Relaxed structures: Fm-3m RbCl(100) on I4/mmm Sr4P2O(001)

1 cell of RbCl(100) on 1 of Sr4P2O(001), with [01-1] along [010]; the film is strained by +3.5% and +3.5% in the plane and −0.7% along its normal. The learned potential PET-MAD placed the film on the substrate, for up to three pairs of terminations. DFT then relaxed up to 6 Å on each side of the interface, with the rest of the substrate held and the rest of the film rigid, and the same atoms of each slab alone.

The interface (6 Cl, 3 O, 6 P, 6 Rb and 12 Sr atoms), relaxed in r2SCAN+rVV10:
33
Lattice="4.796 0 0 0 4.796 0 0 0 53.76" pbc="T T F"
Sr 0.003 0.01 6.533
P 2.391 2.393 7.1
O 4.795 4.795 9.126
Sr 2.397 0 9.243
Sr 4.793 2.398 9.246
P 2.398 2.398 11.454
Sr 0 0 12.09
Sr 2.398 2.398 14.482
P 0 0 15.118
Sr 2.398 0 17.273
Sr 0 2.398 17.273
O 2.398 2.398 17.273
P 0 0 19.427
Sr 2.398 2.398 20.064
Sr 0 0 22.455
P 2.398 2.398 23.092
O 0 0.001 25.34
Sr 2.398 0.001 25.272
Sr 4.795 2.399 25.272
P 2.397 2.399 27.42
Sr 0 0.003 27.983
Cl 4.792 0.008 30.922
Rb 2.394 2.406 30.871
Rb 4.776 0.028 34.189
Cl 2.378 2.426 34.17
Cl 4.777 0.034 37.433
Rb 2.379 2.432 37.433
Rb 4.777 0.034 40.686
Cl 2.379 2.432 40.686
Rb 2.391 2.441 43.948
Cl 4.77 0.033 43.953
Rb 4.777 0.034 47.184
Cl 2.377 2.43 47.19

The strained slab of Fm-3m RbCl(100) alone (6 Cl and 6 Rb atoms), relaxed in r2SCAN+rVV10:
12
Lattice="4.796 0 0 0 4.796 0 0 0 30.24" pbc="T T F"
Cl 4.765 0.041 6.991
Rb 2.37 2.44 6.996
Rb 4.769 0.035 10.227
Cl 2.37 2.437 10.228
Cl 4.777 0.041 13.493
Rb 2.379 2.439 13.493
Rb 4.777 0.041 16.746
Cl 2.379 2.439 16.746
Cl 4.77 0.04 20.012
Rb 2.391 2.448 20.007
Rb 4.777 0.042 23.244
Cl 2.377 2.438 23.249
